Relaxed structures from a DFT study of CF2 adsorbed on fluorinated rutile TiO2(110), with 5.2 terminal F and 5.2 bridging F per nm²

They can include metastable forms and reference structures, such as a clean host or a free molecule. Learned potentials proposed many of the starting structures, and made any amorphous part.

A slab (F12H12O72Ti36), relaxed in r2SCAN+rVV10 with the first 54 atoms held:
132
Lattice="10.9719 0 0 3.3121 10.4601 0 0 0 28" pbc="T T F"
H 0.694 0.504 5
H 3.074 2.247 5
H 5.455 3.991 5
H 7.835 5.734 5
H 10.216 7.477 5
H 12.597 9.221 5
H 6.2 1.511 5.433
O 2.484 1.582 5.391
O 4.865 3.325 5.391
H 8.581 3.255 5.433
H 10.962 4.998 5.433
O 7.245 5.068 5.391
H 2.371 6.741 5.433
O 9.626 6.812 5.391
H 4.751 8.485 5.433
O 12.007 8.555 5.391
H 7.132 10.228 5.433
O 3.415 10.299 5.391
O 6.676 0.872 6.001
O 9.057 2.615 6.001
O 11.438 4.358 6.001
O 2.846 6.102 6.001
O 5.227 7.845 6.001
O 7.608 9.588 6.001
Ti 0 0 7.27
Ti 5.486 0 7.27
O 9.032 0.152 7.27
O 4.321 1.591 7.27
Ti 2.381 1.743 7.27
Ti 7.867 1.743 7.27
O 11.413 1.895 7.27
O 6.701 3.335 7.27
Ti 4.761 3.487 7.27
Ti 10.247 3.487 7.27
O 2.821 3.639 7.27
O 9.082 5.078 7.27
Ti 1.656 5.23 7.27
Ti 7.142 5.23 7.27
O 5.202 5.382 7.27
O 11.463 6.821 7.27
Ti 4.037 6.973 7.27
Ti 9.523 6.973 7.27
O 7.583 7.125 7.27
O 2.871 8.565 7.27
Ti 6.417 8.717 7.27
Ti 11.903 8.717 7.27
O 9.963 8.869 7.27
O 5.252 10.308 7.27
O 6.676 0.872 8.538
O 9.057 2.615 8.538
O 11.438 4.358 8.538
O 2.846 6.102 8.538
O 5.227 7.845 8.538
O 7.608 9.588 8.538
O 2.406 1.734 9.279
O 4.785 3.478 9.28
O 7.167 5.222 9.279
O 9.547 6.964 9.28
O 11.928 8.709 9.279
O 3.336 10.451 9.28
O 8.62 0.724 10.53
Ti 6.681 0.848 10.498
O 4.762 1 10.543
O 10.999 2.468 10.53
Ti 9.058 2.596 10.499
O 7.141 2.741 10.543
O 2.407 4.209 10.53
Ti 11.437 4.343 10.498
O 9.52 4.486 10.543
O 4.79 5.953 10.53
Ti 2.851 6.078 10.498
O 11.904 6.229 10.543
O 7.17 7.698 10.531
Ti 5.229 7.826 10.498
O 3.311 7.971 10.543
O 9.549 9.439 10.53
Ti 7.607 9.573 10.498
O 5.691 9.716 10.543
Ti 1.157 0.831 10.576
Ti 3.541 2.569 10.569
Ti 5.923 4.311 10.576
Ti 8.299 6.06 10.569
Ti 10.683 7.8 10.577
Ti 13.065 9.541 10.568
O 2.395 1.737 11.819
O 4.773 3.483 11.82
O 7.155 5.224 11.82
O 9.537 6.967 11.82
O 11.915 8.713 11.819
O 3.325 10.454 11.82
O 6.693 0.858 12.521
O 9.073 2.602 12.521
O 11.454 4.346 12.521
O 2.863 6.088 12.521
O 5.243 7.832 12.521
O 7.624 9.576 12.521
Ti 5.452 0.054 13.712
Ti 7.829 1.803 13.713
Ti 10.213 3.541 13.713
Ti 12.591 5.288 13.713
Ti 4.002 7.029 13.712
Ti 6.382 8.773 13.713
O 9.028 0.17 13.805
O 4.357 1.556 13.773
O 11.409 1.912 13.805
O 6.735 3.298 13.77
O 2.816 3.655 13.805
O 9.118 5.04 13.771
O 5.198 5.4 13.805
O 11.499 6.786 13.771
O 7.58 7.141 13.804
O 2.905 8.528 13.772
O 9.957 8.885 13.806
O 5.288 10.271 13.771
Ti 10.945 0.044 13.903
Ti 2.356 1.786 13.903
Ti 4.731 3.532 13.903
Ti 7.115 5.275 13.901
Ti 9.498 7.016 13.903
Ti 11.877 8.765 13.902
F 6.689 0.865 15.019
F 9.067 2.61 15.019
F 11.448 4.354 15.019
F 2.858 6.095 15.019
F 5.238 7.84 15.019
F 7.618 9.583 15.019
F 2.426 1.693 15.654
F 4.809 3.439 15.653
F 7.189 5.176 15.652
F 9.571 6.921 15.654
F 11.947 8.666 15.653
F 3.358 10.41 15.654
